Relaxed structures: I-42m Cu2CdSnS4(001) on P4/nmm AgLaOS(001)

1 cell of Cu2CdSnS4(001) on 2 of AgLaOS(001), with [100] along [110]; the film is strained by +3.1% and +3.1% in the plane and −4.6% along its normal. The learned potential PET-MAD placed the film on the substrate, for up to three pairs of terminations. DFT then relaxed up to 6 Å on each side of the interface, with the rest of the substrate held and the rest of the film rigid, and the same atoms of each slab alone.

The interface (8 Ag, 5 Cd, 10 Cu, 8 La, 8 O, 28 S and 5 Sn atoms), relaxed in r2SCAN+rVV10:
72
Lattice="4.0521 4.0521 0 -4.0521 4.0521 0 0 0 56" pbc="T T F"
Ag 0.002 4.048 6.712
Ag 0.002 8.1 6.712
S -0.01 2.021 7.915
S -0.01 6.073 7.915
La -2.028 4.052 9.564
La 2.024 4.052 9.564
O 2.026 2.026 10.78
O -0.001 4.051 10.755
O 4.051 4.051 10.755
O 2.025 6.078 10.78
La 0 2.026 12.01
La 0 6.078 12.01
S -2.026 4.052 13.545
S 2.026 4.052 13.545
Ag 0 0 15.283
Ag -2.026 2.026 15.283
Ag 2.026 2.026 15.283
Ag 0 4.052 15.283
S 0 2.026 17.021
S 0 6.078 17.021
La -2.026 4.052 18.557
La 2.026 4.052 18.557
O -0.001 0.001 19.778
O -2.028 2.029 19.796
O 2.028 2.028 19.766
O -0.001 4.054 19.806
La 0.016 2.019 21.004
La -0.009 6.086 21.008
S 2.096 3.876 22.677
S -2.162 4.288 22.7
Ag -1.947 2.047 23.668
Cu -0.02 7.98 23.928
Ag -0.012 4.184 24.183
S -0.032 6.378 25.623
S -0.161 2.026 25.682
Sn -2.124 2.242 27.098
Cd 1.944 2.252 27.102
S -2.128 4.193 28.563
S 1.898 4.343 28.568
Cu -0.113 0.212 29.671
Cu -0.117 4.265 29.691
S -0.037 2.24 30.813
S -0.189 6.289 30.815
Cd -2.138 2.236 32.276
Sn 1.913 2.236 32.279
S 1.915 4.187 33.74
S -2.143 4.338 33.74
Cu -0.115 0.213 34.867
Cu -0.115 4.265 34.865
S -0.189 2.237 35.991
S -0.037 6.292 35.99
Sn -2.139 2.236 37.455
Cd 1.914 2.236 37.452
S -2.137 4.187 38.917
S 1.909 4.338 38.917
Cu -0.115 0.212 40.042
Cu -0.115 4.265 40.043
S -0.037 2.24 41.166
S -0.189 6.289 41.167
Cd -2.138 2.236 42.629
Sn 1.913 2.236 42.631
S 1.915 4.187 44.093
S -2.143 4.338 44.093
Cu -0.116 0.21 45.227
Cu -0.115 4.261 45.211
S -0.19 2.242 46.323
S -0.038 6.283 46.321
Sn -2.143 2.233 47.803
Cd 1.915 2.232 47.829
Cu -0.118 0.2 49.341
S -2.047 4.16 49.288
S 1.813 4.358 49.286

The strained slab of I-42m Cu2CdSnS4(001) alone (5 Cd, 10 Cu, 20 S and 5 Sn atoms), relaxed in r2SCAN+rVV10:
40
Lattice="4.0521 4.0521 0 -4.0521 4.0521 0 0 0 38.4" pbc="T T F"
Cu -0.115 0.221 7.283
S -0.206 2.344 7.345
S -0.024 6.202 7.344
Sn -2.141 2.245 8.834
Cd 1.912 2.244 8.828
S -2.138 4.191 10.313
S 1.904 4.35 10.312
Cu -0.117 0.217 11.425
Cu -0.116 4.27 11.44
S -0.042 2.245 12.558
S -0.195 6.294 12.56
Cd -2.144 2.241 14.021
Sn 1.908 2.241 14.024
S 1.91 4.192 15.485
S -2.149 4.342 15.485
Cu -0.121 0.218 16.612
Cu -0.121 4.269 16.61
S -0.195 2.242 17.736
S -0.042 6.297 17.735
Sn -2.144 2.241 19.2
Cd 1.908 2.241 19.197
S -2.142 4.192 20.662
S 1.903 4.342 20.662
Cu -0.121 0.217 21.787
Cu -0.121 4.27 21.788
S -0.042 2.245 22.911
S -0.195 6.294 22.912
Cd -2.144 2.241 24.374
Sn 1.908 2.241 24.376
S 1.91 4.192 25.838
S -2.149 4.342 25.838
Cu -0.122 0.214 26.972
Cu -0.121 4.266 26.956
S -0.196 2.247 28.068
S -0.044 6.288 28.066
Sn -2.148 2.237 29.548
Cd 1.909 2.237 29.574
S -2.053 4.165 31.033
S 1.808 4.362 31.031
Cu -0.123 0.205 31.086
